Relaxed structures from a DFT study of perovskite SrTiO3; (001) film at -1% biaxial strain

They can include metastable forms, forms that only their symmetry keeps from distorting, and reference structures, such as a clean host or a free molecule. Many lattices were held, and may come from another functional. Learned potentials proposed many of the starting structures, and made any amorphous part.

A crystal, started in the perovskite structure (SrTiO3), loosely relaxed in PBEsol while clamped as a (001) film:
{"group": "Pna2_1", "cell": {"a": 5.45, "b": 5.45, "c": 7.862}, "sites": [["O", "4a", 0.0006, 0.4698, 0.5076], ["O", "4a", 0.2444, 0.7553, 0.7424], ["O", "4a", 0.2452, 0.755, 0.2736], ["Sr", "4a", 0.0022, 0.0018, 0.9975], ["Ti", "4a", 0.0002, 0.5012, 0.2447]]}

A crystal, started in the perovskite structure (SrTiO3), relaxed in PBEsol while clamped as a (001) film:
{"group": "I4cm", "cell": {"a": 5.45, "c": 7.875}, "sites": [["O", "4a", 0, 0, 0.0018], ["O", "8c", 0.2222, 0.2778, 0.2516], ["Sr", "4b", 0, 0.5, 0.4951], ["Ti", "4a", 0, 0, 0.2415]]}

A crystal, started in the perovskite structure (SrTiO3), relaxed in r2SCAN+rVV10 while clamped as a (001) film:
{"group": "I4cm", "cell": {"a": 5.457, "c": 7.88}, "sites": [["O", "4a", 0, 0, 0.0017], ["O", "8c", 0.2264, 0.2736, 0.2513], ["Sr", "4b", 0, 0.5, 0.4953], ["Ti", "4a", 0, 0, 0.242]]}

A crystal, started in the perovskite structure (SrTiO3), relaxed in LDA while clamped as a (001) film:
{"group": "I4cm", "cell": {"a": 5.395, "c": 7.791}, "sites": [["O", "4a", 0, 0, 0.4994], ["O", "8c", 0.2187, 0.2813, 0.2494], ["Sr", "4b", 0, 0.5, 0.4974], ["Ti", "4a", 0, 0, 0.246]]}
